Relaxed crystal structures

SrGdMnFeO6 (P21), relaxed in r2SCAN+U:
{"group": "P2_1", "cell": {"a": 5.408, "b": 5.449, "c": 7.696, "beta": 90.06}, "sites": [["Sr", "2a", 0.757, 0.98, 0.4992], ["Gd", "2a", 0.7454, 0.0479, -0.0008], ["Mn", "2a", 0.7545, 0.5041, 0.2455], ["Fe", "2a", 0.249, 0.0059, 0.2539], ["O", "2a", 0.8242, 0.4855, 0.0034], ["O", "2a", 0.7013, 0.5087, 0.4929], ["O", "2a", 0.475, 0.29, 0.2012], ["O", "2a", 0.0332, 0.711, 0.2661], ["O", "2a", 0.9587, 0.2219, 0.2667], ["O", "2a", 0.5384, 0.7809, 0.201]]}

SrGdMnGeO6 (P21), relaxed in r2SCAN+U:
{"group": "P2_1", "cell": {"a": 5.319, "b": 5.363, "c": 8.012, "beta": 89.55}, "sites": [["Sr", "2a", 0.7613, 0.98, 0.4999], ["Gd", "2a", 0.7447, 0.0458, -0.0013], ["Ge", "2a", 0.7562, 0.5032, 0.248], ["Mn", "2a", 0.2519, 0.0041, 0.2482], ["O", "2a", 0.8232, 0.4861, 0.0179], ["O", "2a", 0.7026, 0.5057, 0.474], ["O", "2a", 0.4699, 0.2873, 0.1996], ["O", "2a", 0.0456, 0.7094, 0.264], ["O", "2a", 0.9605, 0.2088, 0.266], ["O", "2a", 0.5387, 0.7847, 0.199]]}

SrGdMnGaO6 (P21), relaxed in r2SCAN+U:
{"group": "P2_1", "cell": {"a": 5.384, "b": 5.403, "c": 7.652, "beta": 89.98}, "sites": [["Sr", "2a", 0.7569, 0.983, 0.4997], ["Gd", "2a", 0.7471, 0.0451, -0.0004], ["Mn", "2a", 0.7543, 0.5049, 0.2472], ["Ga", "2a", 0.2506, 0.0074, 0.2534], ["O", "2a", 0.8203, 0.4886, 0.0031], ["O", "2a", 0.7016, 0.5081, 0.4938], ["O", "2a", 0.4749, 0.2876, 0.2026], ["O", "2a", 0.0317, 0.7141, 0.2649], ["O", "2a", 0.9592, 0.2219, 0.2651], ["O", "2a", 0.534, 0.78, 0.2028]]}

SrGdMnCrO6 (P21), relaxed in r2SCAN+U:
{"group": "P2_1", "cell": {"a": 5.379, "b": 5.405, "c": 7.638, "beta": 90.06}, "sites": [["Sr", "2a", 0.7563, 0.983, 0.4999], ["Gd", "2a", 0.7463, 0.0472, 0], ["Mn", "2a", 0.7538, 0.5061, 0.2485], ["Cr", "2a", 0.2489, 0.0072, 0.2502], ["O", "2a", 0.8209, 0.4894, 0.0028], ["O", "2a", 0.702, 0.5096, 0.4921], ["O", "2a", 0.474, 0.2916, 0.2028], ["O", "2a", 0.0314, 0.7144, 0.2654], ["O", "2a", 0.9576, 0.2236, 0.2658], ["O", "2a", 0.5367, 0.7819, 0.2031]]}

SrCeMnCrO6 (P21), relaxed in r2SCAN+U:
{"group": "P2_1", "cell": {"a": 5.343, "b": 5.405, "c": 8.054, "beta": 89.35}, "sites": [["Sr", "2a", 0.7604, 0.975, 0.5001], ["Ce", "2a", 0.7494, 0.0467, -0.0023], ["Cr", "2a", 0.7567, 0.4988, 0.2501], ["Mn", "2a", 0.2524, 0.0012, 0.2538], ["O", "2a", 0.8348, 0.4777, 0.0103], ["O", "2a", 0.6999, 0.5072, 0.4885], ["O", "2a", 0.4577, 0.2899, 0.192], ["O", "2a", 0.0611, 0.6996, 0.2601], ["O", "2a", 0.9542, 0.1947, 0.2626], ["O", "2a", 0.5432, 0.7967, 0.1918]]}

SrCeMnCrO6 (Pc), relaxed in r2SCAN+U:
{"group": "Pn", "cell": {"a": 5.342, "b": 5.456, "c": 8.039, "beta": 89.25}, "sites": [["Ce", "2a", 0.992, 0.806, 0.25], ["Sr", "2a", 0.5159, 0.2849, 0.2543], ["Mn", "2a", 0.5096, 0.7446, 0.5032], ["Cr", "2a", 0.0054, 0.2492, 0.5036], ["O", "2a", 0.0701, 0.2088, 0.2664], ["O", "2a", 0.3951, 0.7368, 0.2406], ["O", "2a", 0.7228, 0.0226, 0.4644], ["O", "2a", 0.312, 0.4521, 0.5537], ["O", "2a", 0.2321, 0.9688, 0.5468], ["O", "2a", 0.8057, 0.5504, 0.4493]]}

SrGdMnRhO6 (P21), relaxed in r2SCAN+U:
{"group": "P2_1", "cell": {"a": 5.405, "b": 5.508, "c": 7.733, "beta": 89.83}, "sites": [["Sr", "2a", 0.7571, 0.972, 0.4998], ["Gd", "2a", 0.7382, 0.0696, -0.0002], ["Mn", "2a", 0.7562, 0.5142, 0.2493], ["Rh", "2a", 0.2479, 0.0145, 0.2485], ["O", "2a", 0.839, 0.4893, 0.0045], ["O", "2a", 0.6867, 0.522, 0.4882], ["O", "2a", 0.4671, 0.3097, 0.1944], ["O", "2a", 0.0477, 0.7028, 0.2713], ["O", "2a", 0.938, 0.2167, 0.2716], ["O", "2a", 0.5504, 0.794, 0.1943]]}

SrGdCoMnO6 (P1), relaxed in r2SCAN+U:
{"group": "P1", "cell": {"a": 5.347, "b": 5.358, "c": 5.393, "alpha": 118.47, "beta": 91.94, "gamma": 118.78}, "sites": [["Sr", "1a", 0, 0, 0], ["Gd", "1a", 0.4961, 0.0124, 0.5196], ["Co", "1a", 0.7507, 0.5004, 0.2506], ["Mn", "1a", 0.2518, 0.5012, 0.7509], ["O", "1a", 0.0181, 0.4626, 0.4434], ["O", "1a", 0.0555, 0.0181, 0.5375], ["O", "1a", 0.4697, 0.9883, 0.9469], ["O", "1a", 0.4963, 0.5838, 0.0898], ["O", "1a", 0.5296, 0.4819, 0.5436], ["O", "1a", 0.9507, 0.4738, 0.9346]]}

SrYMnFeO6 (R3), relaxed in r2SCAN+U:
{"group": "R3", "cell": {"a": 5.447, "c": 13.153}, "sites": [["Sr", "3a", 0, 0, 0], ["Y", "3a", 0, 0, 0.4866], ["Mn", "3a", 0, 0, 0.2518], ["Fe", "3a", 0, 0, 0.7511], ["O", "9b", 0.0156, 0.5582, 0.0054], ["O", "9b", 0.0879, 0.3419, 0.8376]]}

SrGdMnRhO6 (Pc), relaxed in r2SCAN+U:
{"group": "Pn", "cell": {"a": 5.412, "b": 5.533, "c": 7.681, "beta": 90.05}, "sites": [["Gd", "2a", 0.988, 0.809, 0.25], ["Sr", "2a", 0.5111, 0.2889, 0.2497], ["Mn", "2a", 0.5041, 0.7464, 0.4991], ["Rh", "2a", 0.0038, 0.2558, 0.5004], ["O", "2a", 0.0723, 0.2202, 0.2419], ["O", "2a", 0.4063, 0.7375, 0.258], ["O", "2a", 0.7153, 0.0238, 0.4569], ["O", "2a", 0.3152, 0.4596, 0.5476], ["O", "2a", 0.2285, 0.9639, 0.5401], ["O", "2a", 0.797, 0.558, 0.4531]]}

SrLaMnRhO6 (R3), relaxed in r2SCAN+U:
{"group": "R3", "cell": {"a": 5.566, "c": 13.159}, "sites": [["Sr", "3a", 0, 0, 0], ["La", "3a", 0, 0, 0.5003], ["Mn", "3a", 0, 0, 0.2505], ["Rh", "3a", 0, 0, 0.7504], ["O", "9b", 0.0129, 0.5664, 0.9994], ["O", "9b", 0.1044, 0.3455, 0.8352]]}
